Relaxed structures from a DFT study of a Si vacancy near the interface of SiO2 on Si(110)

They can include metastable forms and reference structures, such as a clean host or a free molecule. Learned potentials proposed many of the starting structures, and made any amorphous part.

A periodic cell (H6O73Si151, charge -1, net moment 1 μB), relaxed in HSE06:
230
Lattice="10.8886 0 0 0 11.5491 0 -0.1241 0.8352 31.0585" pbc="T T T"
Si 1.539 4.095 0.56
Si 7.976 6.104 0.639
Si 1.526 0.323 0.664
Si 7.94 2.179 0.704
Si 2.882 6.053 0.711
Si 1.46 7.909 0.706
Si 2.925 2.209 0.821
Si 2.746 9.878 0.773
Si 8.069 9.948 0.823
Si 6.633 0.233 0.891
Si 6.69 4.157 0.891
Si 6.694 8.049 0.874
Si 0.02 0.314 2.534
Si 9.51 2.218 2.515
Si 0.037 4.134 2.465
Si 9.524 6.058 2.471
Si 0.004 7.974 2.578
Si 9.547 9.924 2.641
Si 4.08 6.054 2.737
Si 5.361 0.269 2.826
Si 4.074 2.229 2.837
Si 5.423 4.142 2.83
Si 5.395 8.008 2.804
Si 4.009 9.902 2.758
Si 8.199 2.218 4.547
Si 1.287 4.148 4.513
Si 8.201 6.065 4.49
Si 1.296 0.305 4.552
Si 6.831 0.291 4.638
Si 2.66 6.063 4.598
Si 1.303 7.985 4.566
Si 6.834 7.99 4.634
Si 2.641 9.92 4.636
Si 8.193 9.918 4.589
Si 2.642 2.23 4.655
Si 6.848 4.145 4.652
Si 5.433 0.306 6.536
Si 10.858 0.302 6.507
Si 4.06 2.229 6.531
Si 9.499 2.222 6.539
Si 5.439 4.146 6.537
Si 10.853 4.15 6.475
Si 4.059 6.064 6.505
Si 9.501 6.077 6.467
Si -0.023 7.994 6.512
Si 5.424 7.996 6.528
Si 4.058 9.929 6.526
Si 9.51 9.921 6.531
Si 1.339 0.311 8.433
Si 2.707 2.23 8.446
Si 1.334 4.145 8.406
Si 2.709 6.067 8.436
Si 8.125 6.08 8.393
Si 1.357 8.001 8.43
Si 8.126 9.928 8.439
Si 6.773 0.31 8.47
Si 8.143 2.229 8.513
Si 6.775 4.148 8.465
Si 6.761 8.004 8.461
Si 2.712 9.937 8.464
Si 10.846 4.148 10.33
Si 9.5 6.081 10.302
Si -0.029 8.007 10.337
Si 9.506 9.934 10.343
Si -0.04 0.318 10.358
Si 5.436 0.322 10.403
Si 4.053 2.23 10.372
Si 5.431 4.145 10.389
Si 4.06 6.071 10.37
Si 5.41 8.012 10.397
Si 4.056 9.949 10.407
Si 9.476 2.232 10.511
Si 8.156 6.078 12.23
Si 2.652 2.229 12.258
Si 6.803 4.144 12.306
Si 1.296 4.153 12.257
Si 2.663 6.084 12.264
Si 1.314 8.015 12.274
Si 6.817 8.022 12.29
Si 2.658 9.947 12.314
Si 8.17 9.948 12.274
Si 1.275 11.872 12.302
Si 6.81 11.87 12.327
Si 8.181 2.24 12.586
Si 4.077 2.208 14.109
Si 4.1 6.122 14.121
Si 9.509 6.088 14.145
Si -0.034 4.138 14.209
Si 5.389 4.154 14.17
Si -0.038 8.021 14.205
Si 5.437 8.03 14.198
Si 4.048 9.923 14.217
Si 9.495 9.953 14.219
Si 5.409 11.842 14.201
Si 10.821 11.911 14.264
Si 9.475 2.284 14.779
Si 1.572 4.176 15.913
Si 8.001 5.996 15.935
Si 6.832 3.937 15.972
Si 2.779 6.13 16.025
Si 7.994 10.015 16.033
Si 6.805 0.506 16.055
Si 2.805 2.187 16.055
Si 1.32 7.994 16.137
Si 1.408 11.839 16.08
Si 6.706 8.013 16.183
Si 2.714 9.893 16.161
Si 9.755 2.388 17.422
Si 0.236 4.263 17.745
Si 9.501 5.953 17.688
Si 5.512 4.072 17.921
Si 10.636 7.991 17.909
Si 9.398 10.007 17.872
Si -0.044 11.85 17.91
Si 4.132 2.187 18.004
Si 4.083 5.958 17.954
Si 5.469 11.803 17.969
Si 5.273 7.947 18.134
Si 3.981 9.993 18.157
O 8.541 2.807 18.493
O 8.651 5.493 19.039
H 3.21 2.239 19.177
O 0.953 4.364 19.244
O 6.439 4.085 19.308
O 3.144 5.842 19.303
O 8.588 10.129 19.313
O 6.423 11.676 19.317
Si 8.046 4.045 19.443
O 0.766 11.69 19.353
O 3.031 10.314 19.491
O 6.105 7.668 19.551
Si 1.882 5.332 20.153
Si 0.224 7.926 20.183
Si 7.456 10.832 20.21
Si 1.659 10.695 20.273
O 1.063 6.62 20.678
O 0.928 9.308 20.66
H 9.804 7.882 20.859
O 8.535 3.845 20.976
Si 6.134 8.164 21.073
O 6.727 9.665 21.066
O 8.098 11.867 21.281
O 2.378 4.523 21.456
O 1.827 11.416 21.709
O 4.66 8.223 21.761
O 6.968 7.15 22.037
O 4.843 3.862 22.226
O 2.929 2.079 22.303
Si 3.249 3.65 22.461
Si 8.738 4.461 22.451
O 9.159 6.033 22.573
O 6.493 1.875 22.741
Si 7.646 0.753 22.766
Si 1.977 0.932 22.904
Si 6.016 3.337 23.214
O 9.905 3.642 23.197
O 7.309 4.301 23.215
Si 8.13 7.14 23.176
O 0.594 1.578 23.436
Si 4.489 8.306 23.365
O 8.468 8.732 23.393
O 7.031 11.033 23.516
O 8.913 1.249 23.61
O 3.309 9.319 23.744
H 0.452 9.544 23.941
Si 10.124 2.24 23.967
O 2.921 4.003 24.018
O 4.078 6.852 23.964
O 5.887 8.794 24.034
Si 7.291 9.591 24.149
O 2.632 11.753 24.197
O 5.368 3.303 24.711
O 7.9 6.69 24.737
Si 2.441 10.239 24.746
O 0.881 9.809 24.754
Si 3.922 3.776 25.277
Si 3.592 6.669 25.501
O 10.087 2.498 25.573
O 1.995 6.901 25.633
O 7.682 9.839 25.699
O 10.275 7.096 25.939
O 4.021 5.205 26.035
Si 8.807 6.411 26.053
O 9.049 4.822 26.161
H 6.737 12.171 26.171
O 3.339 2.655 26.275
O 4.348 7.809 26.348
O 2.95 10.061 26.276
Si 0.803 7.033 26.712
Si 6.858 10.817 26.712
Si 9.478 3.396 26.774
O 5.41 10.179 26.938
Si 4.122 9.249 27.044
O 8.075 7 27.373
O 8.172 2.76 27.5
O 1.441 1.302 27.601
Si 2.715 2.287 27.71
O 0.883 5.781 27.711
O 1.033 8.306 27.668
O 10.54 3.563 27.986
O 7.569 10.87 28.159
O 2.235 3.651 28.442
O 9.938 12.021 28.386
O 9.739 9.426 28.549
O 3.804 1.513 28.625
Si 0.843 4.458 28.601
O 3.898 8.889 28.61
Si 7.499 3.353 28.849
O 7.43 4.947 28.754
Si 7.42 6.545 28.776
Si 0.616 12.114 28.775
O 5.973 2.861 28.94
O 5.904 7.109 28.878
Si 0.418 9.176 28.862
O 1.18 10.604 28.927
Si 8.98 10.811 28.892
Si 4.772 7.988 29.639
Si 4.825 2.075 29.74
O 8.288 7.01 30.08
O 0.746 1.314 30.205
O 8.341 2.933 30.178
O 0.619 4.823 30.161
O 0.548 8.51 30.325
O 3.761 7.018 30.454
O 8.812 10.909 30.489
O 5.525 0.912 30.612
O 5.535 8.987 30.648
O 3.994 3.042 30.732
H 3.566 10.716 30.691
H 5.597 5.026 30.825

A periodic cell (H6O73Si151, charge -2), relaxed in HSE06:
230
Lattice="10.8886 0 0 0 11.5491 0 -0.1241 0.8352 31.0585" pbc="T T T"
Si 1.521 4.096 0.56
Si 7.96 6.1 0.644
Si 1.509 0.325 0.667
Si 7.927 2.179 0.693
Si 2.865 6.054 0.711
Si 1.44 7.909 0.706
Si 2.91 2.21 0.818
Si 2.728 9.878 0.773
Si 8.055 9.947 0.828
Si 6.618 0.232 0.888
Si 6.671 4.154 0.886
Si 6.679 8.047 0.881
Si 0.004 0.316 2.537
Si 9.493 2.219 2.505
Si 0.021 4.134 2.467
Si 9.506 6.057 2.474
Si 10.874 7.974 2.577
Si 9.529 9.925 2.645
Si 4.058 6.054 2.737
Si 5.341 0.27 2.818
Si 4.05 2.229 2.837
Si 5.401 4.142 2.823
Si 5.375 8.008 2.806
Si 3.988 9.902 2.758
Si 8.178 2.218 4.532
Si 1.264 4.149 4.521
Si 8.178 6.064 4.492
Si 1.273 0.305 4.559
Si 6.808 0.293 4.63
Si 6.825 4.144 4.644
Si 2.638 6.064 4.599
Si 1.28 7.986 4.567
Si 6.812 7.991 4.638
Si 2.62 9.921 4.637
Si 8.17 9.92 4.591
Si 2.62 2.23 4.659
Si 5.412 0.306 6.53
Si 10.832 0.304 6.515
Si 4.037 2.229 6.535
Si 9.471 2.223 6.524
Si 5.417 4.147 6.529
Si 10.826 4.15 6.483
Si 4.036 6.065 6.507
Si 9.472 6.078 6.472
Si 5.402 7.996 6.535
Si 10.835 7.996 6.509
Si 4.035 9.93 6.529
Si 9.481 9.923 6.536
Si 1.309 0.313 8.447
Si 2.679 2.231 8.449
Si 1.304 4.145 8.419
Si 2.675 6.071 8.432
Si 8.101 6.082 8.405
Si 1.326 8.003 8.423
Si 6.748 0.312 8.463
Si 8.121 2.23 8.494
Si 6.749 4.147 8.455
Si 6.729 8.005 8.476
Si 2.679 9.937 8.462
Si 8.102 9.927 8.451
Si 9.488 6.079 10.311
Si -0.041 8.007 10.343
Si 5.394 0.317 10.384
Si 10.824 0.331 10.379
Si 4.014 2.232 10.379
Si 10.823 4.136 10.352
Si 5.386 4.155 10.364
Si 4.012 6.068 10.371
Si 5.365 8.014 10.411
Si 9.494 9.936 10.353
Si 4.009 9.959 10.411
Si 9.432 2.232 10.493
Si 6.783 4.137 12.244
Si 8.138 6.076 12.235
Si 6.788 0.33 12.276
Si 2.625 2.231 12.283
Si 1.217 4.125 12.33
Si 2.629 6.05 12.283
Si 1.33 8.019 12.269
Si 6.802 8.023 12.287
Si 2.618 9.987 12.332
Si 8.151 9.954 12.278
Si 1.191 0.359 12.375
Si 8.152 2.242 12.551
Si 4.1 2.199 14.111
Si 5.431 4.144 14.148
Si 4.106 6.097 14.117
Si 9.536 6.106 14.131
Si -0.021 8.034 14.182
Si 5.42 8.027 14.194
Si 4.049 9.937 14.21
Si 9.51 9.955 14.211
Si 5.445 11.831 14.19
Si 10.658 0.475 14.338
Si 10.698 4.043 14.273
Si 9.047 2.326 15.068
Si 7.069 3.952 15.818
Si 6.997 0.492 15.941
Si 1.524 4.155 15.893
Si 8.051 6.072 15.93
Si 2.793 2.185 16.033
Si 2.758 6.102 16.003
Si 8.029 9.951 16.032
Si 1.338 7.996 16.119
Si 2.704 9.916 16.147
Si 1.365 11.853 16.07
Si 6.706 8.013 16.176
Si 9.77 2.371 17.521
Si 9.543 5.946 17.702
Si 5.658 4.036 17.759
Si 0.26 4.23 17.776
Si 5.591 11.805 17.845
Si 4.237 2.18 17.894
Si 4.163 5.9 17.856
Si 10.68 7.989 17.917
Si 9.439 10.002 17.884
Si -0.011 11.864 17.955
Si 5.27 7.937 18.11
Si 4.046 10.024 18.101
O 8.571 2.78 18.621
H 3.416 2.269 19.14
O 8.693 5.496 19.063
O 6.457 4.114 19.228
O 6.481 11.672 19.247
O 1.006 4.374 19.261
O 3.328 5.641 19.262
O 8.622 10.095 19.334
O 0.837 11.685 19.377
Si 8.051 4.065 19.466
O 6.086 7.661 19.546
O 3.158 10.399 19.476
Si 2.016 5.297 20.114
Si 0.384 7.925 20.16
Si 7.473 10.829 20.179
Si 1.773 10.716 20.264
O 1.304 6.658 20.604
O 1.088 9.306 20.643
H 10.011 7.836 20.921
O 8.455 3.896 21.03
O 6.713 9.682 21.047
Si 6.133 8.175 21.056
O 8.091 11.871 21.264
O 2.439 4.509 21.461
O 1.91 11.428 21.717
O 4.666 8.226 21.767
O 6.981 7.176 22.034
O 3.013 2.081 22.346
O 4.901 3.894 22.273
Si 3.307 3.659 22.478
Si 8.742 4.486 22.492
O 9.17 6.056 22.612
Si 7.675 0.762 22.752
O 6.536 1.899 22.772
Si 2.031 0.943 22.912
O 9.937 3.655 23.183
Si 8.132 7.168 23.181
Si 6.056 3.35 23.268
O 7.349 4.312 23.322
O 0.646 1.606 23.431
Si 4.498 8.312 23.367
O 8.476 8.759 23.4
O 7.052 11.056 23.523
O 8.969 1.241 23.572
O 3.311 9.314 23.755
Si 10.159 2.25 23.945
H 0.458 9.561 23.921
O 2.948 4.022 24.029
O 4.096 6.858 23.976
O 5.89 8.818 24.036
Si 7.295 9.612 24.151
O 2.648 11.755 24.222
O 7.889 6.729 24.748
O 0.879 9.812 24.743
Si 2.441 10.238 24.75
O 5.381 3.292 24.755
Si 3.932 3.783 25.296
Si 3.6 6.674 25.509
O 10.087 2.51 25.556
O 2.001 6.904 25.639
O 7.675 9.855 25.707
O 10.275 7.097 25.94
O 9.037 4.832 26.148
O 4.03 5.213 26.054
Si 8.8 6.425 26.052
H 6.724 12.183 26.18
O 3.324 2.667 26.286
O 2.936 10.053 26.284
O 4.352 7.814 26.358
Si 0.803 7.036 26.712
Si 6.845 10.828 26.717
Si 9.47 3.405 26.755
O 5.396 10.192 26.941
Si 4.114 9.253 27.051
O 8.076 7.006 27.38
O 8.163 2.767 27.482
O 1.424 1.306 27.601
Si 2.698 2.289 27.715
O 0.884 5.786 27.714
O 1.024 8.311 27.667
O 10.527 3.574 27.971
O 7.553 10.876 28.166
O 9.921 12.024 28.387
O 2.218 3.65 28.453
O 9.725 9.43 28.543
O 3.786 1.511 28.626
Si 0.828 4.462 28.602
O 3.889 8.893 28.615
O 7.411 4.947 28.738
Si 7.483 3.353 28.833
Si 7.409 6.546 28.777
Si 0.599 12.117 28.777
O 5.957 2.858 28.922
O 5.893 7.112 28.877
Si 0.403 9.179 28.86
O 1.164 10.607 28.924
Si 8.965 10.813 28.896
Si 4.761 7.988 29.643
Si 4.814 2.075 29.736
O 8.275 7.003 30.082
O 0.729 1.316 30.205
O 8.323 2.933 30.163
O 0.595 4.825 30.16
O 0.532 8.512 30.321
O 3.747 7.018 30.452
O 8.801 10.904 30.491
O 5.519 0.911 30.6
O 5.525 8.987 30.65
O 3.984 3.04 30.729
H 3.544 10.716 30.688
H 5.589 5.028 30.811

A periodic cell (H6O73Si151, charge +2), relaxed in HSE06:
230
Lattice="10.8886 0 0 0 11.5491 0 -0.1241 0.8352 31.0585" pbc="T T T"
Si 1.534 0.318 0.642
Si 1.554 4.091 0.554
Si 7.986 6.1 0.632
Si 7.949 2.176 0.683
Si 2.895 6.048 0.695
Si 1.47 7.904 0.696
Si 2.757 9.872 0.746
Si 2.937 2.2 0.807
Si 8.082 9.943 0.811
Si 6.646 0.229 0.877
Si 6.7 4.154 0.875
Si 6.704 8.049 0.864
Si 0.034 0.31 2.517
Si 9.524 2.215 2.494
Si 0.05 4.128 2.454
Si 9.539 6.057 2.46
Si 0.018 7.969 2.569
Si 9.563 9.922 2.627
Si 4.093 6.053 2.722
Si 4.017 9.899 2.735
Si 5.37 0.262 2.81
Si 4.084 2.226 2.825
Si 5.434 4.136 2.813
Si 5.405 8.004 2.793
Si 1.308 0.304 4.531
Si 8.209 2.214 4.518
Si 1.3 4.148 4.497
Si 8.212 6.061 4.469
Si 6.844 0.291 4.616
Si 2.654 2.224 4.641
Si 6.862 4.144 4.631
Si 2.673 6.058 4.578
Si 1.318 7.984 4.551
Si 6.847 7.99 4.618
Si 2.652 9.917 4.613
Si 8.205 9.914 4.567
Si 9.512 6.079 6.444
Si -0.019 0.3 6.482
Si 5.445 0.3 6.507
Si 4.074 2.229 6.515
Si 9.513 2.223 6.509
Si -0.026 4.147 6.453
Si 5.452 4.142 6.511
Si 4.073 6.064 6.484
Si -0.014 7.991 6.487
Si 5.435 7.993 6.506
Si 4.07 9.929 6.501
Si 9.524 9.922 6.507
Si 1.351 0.314 8.406
Si 6.79 0.308 8.435
Si 2.716 2.23 8.425
Si 1.343 4.148 8.384
Si 6.792 4.151 8.434
Si 2.716 6.065 8.406
Si 8.137 6.083 8.366
Si 1.369 8.004 8.405
Si 6.769 8.007 8.439
Si 2.719 9.937 8.432
Si 8.143 9.92 8.413
Si 8.153 2.226 8.474
Si -0.021 0.315 10.332
Si 5.437 4.146 10.347
Si -0.032 4.153 10.306
Si 4.065 6.076 10.344
Si 9.512 6.087 10.274
Si -0.006 8.002 10.313
Si 9.526 9.935 10.318
Si 5.441 0.324 10.352
Si 4.061 2.237 10.353
Si 5.412 8.014 10.369
Si 4.06 9.957 10.379
Si 9.495 2.236 10.464
Si 2.656 2.238 12.239
Si 1.292 4.155 12.242
Si 2.677 6.068 12.237
Si 8.164 6.093 12.196
Si 8.179 9.932 12.237
Si 1.273 0.34 12.29
Si 6.82 4.161 12.252
Si 1.341 8.02 12.26
Si 6.814 8.025 12.261
Si 2.659 9.962 12.281
Si 6.838 11.863 12.255
Si 8.18 2.243 12.511
Si 4.037 2.225 14.128
Si 5.383 4.143 14.092
Si 4.09 6.142 14.124
Si 9.525 6.114 14.096
Si 5.368 11.862 14.061
Si -0.031 4.156 14.204
Si -0.002 8.025 14.186
Si 5.443 8.035 14.173
Si 4.024 9.909 14.22
Si 9.518 9.946 14.163
Si 10.825 11.911 14.254
Si 9.462 2.297 14.691
Si 1.549 4.178 15.933
Si 8.088 6.117 15.932
Si 6.634 4.322 16.011
Si 2.765 6.131 16.022
Si 8.1 9.888 16.032
Si 6.494 11.533 16.035
Si 2.786 2.189 16.084
Si 1.308 7.997 16.143
Si 1.379 11.848 16.094
Si 6.624 8.014 16.199
Si 2.691 9.903 16.166
Si 9.7 2.408 17.497
Si 9.501 5.987 17.743
Si 0.215 4.282 17.769
Si 9.407 9.983 17.942
Si -0.069 11.846 17.936
Si 4.125 2.194 18.026
Si 5.468 4.106 18.032
Si 4.012 5.989 17.985
Si 10.674 7.992 17.959
Si 5.404 11.777 18.079
Si 5.249 7.945 18.2
Si 3.906 9.963 18.197
O 8.48 2.841 18.531
O 8.595 5.525 19.038
H 3.234 2.224 19.22
O 0.913 4.359 19.265
O 3.065 5.859 19.304
O 8.557 10.104 19.334
O 6.447 11.677 19.321
O 6.412 4.121 19.375
O 0.738 11.701 19.364
Si 8.025 4.083 19.514
O 2.967 10.3 19.501
O 6.091 7.67 19.582
Si 1.839 5.321 20.206
Si 0.199 7.926 20.258
Si 1.614 10.71 20.325
Si 7.452 10.825 20.266
O 1.02 6.607 20.726
O 0.877 9.326 20.686
H 9.746 7.878 20.854
O 8.559 3.885 21.008
Si 6.107 8.159 21.127
O 6.681 9.67 21.075
O 8.101 11.876 21.291
O 2.38 4.501 21.462
O 1.833 11.454 21.713
O 4.622 8.214 21.77
O 6.958 7.146 22.055
O 4.85 3.883 22.234
O 2.959 2.076 22.313
Si 3.263 3.646 22.494
Si 8.751 4.493 22.507
O 9.161 6.067 22.586
O 6.517 1.911 22.725
Si 7.658 0.779 22.791
Si 1.992 0.948 22.938
Si 6.022 3.358 23.234
O 9.921 3.669 23.224
O 7.311 4.33 23.234
Si 8.121 7.159 23.207
O 0.619 1.623 23.439
Si 4.448 8.311 23.386
O 8.432 8.754 23.397
O 7.026 11.06 23.518
O 8.937 1.274 23.603
O 3.243 9.293 23.752
Si 10.146 2.258 23.988
O 2.924 4.007 24.037
O 4.078 6.846 23.977
O 5.854 8.83 24.009
Si 7.263 9.616 24.162
O 2.654 11.759 24.213
O 0.811 10.022 24.619
O 5.369 3.308 24.721
H 0.397 9.166 24.725
O 7.913 6.702 24.76
Si 2.403 10.249 24.753
Si 3.926 3.779 25.303
Si 3.607 6.676 25.523
O 10.103 2.501 25.589
O 2.009 6.928 25.656
O 7.644 9.85 25.711
O 10.305 7.123 25.936
O 4.022 5.208 26.057
Si 8.836 6.423 26.068
O 9.095 4.837 26.168
H 6.745 12.198 26.194
O 3.343 2.653 26.29
O 4.38 7.819 26.347
O 2.913 10.019 26.276
Si 0.82 7.012 26.744
Si 6.834 10.84 26.729
Si 9.49 3.4 26.784
O 5.371 10.23 26.936
Si 4.116 9.255 27.046
O 8.111 7.009 27.388
O 8.167 2.774 27.483
O 1.445 1.285 27.599
Si 2.717 2.269 27.719
O 0.89 5.749 27.715
O 1.033 8.29 27.694
O 10.536 3.543 28.011
O 7.551 10.86 28.175
O 9.931 12.015 28.374
O 2.237 3.626 28.469
O 9.73 9.418 28.546
O 3.805 1.494 28.634
Si 0.845 4.432 28.616
O 3.901 8.885 28.611
Si 7.499 3.357 28.837
O 7.434 4.951 28.762
Si 7.437 6.548 28.778
Si 0.607 12.105 28.768
O 5.977 2.857 28.936
O 5.924 7.12 28.879
Si 0.405 9.17 28.875
O 1.169 10.596 28.947
Si 8.974 10.806 28.884
Si 4.782 7.987 29.631
Si 4.835 2.064 29.733
O 8.306 7.009 30.086
O 0.736 1.312 30.2
O 8.346 2.93 30.166
O 0.618 4.817 30.173
O 0.53 8.501 30.34
O 3.777 7.009 30.449
O 8.827 10.908 30.487
O 5.538 0.902 30.608
O 4.017 3.033 30.739
O 5.533 8.985 30.656
H 3.587 10.71 30.675
H 5.598 5.024 30.819
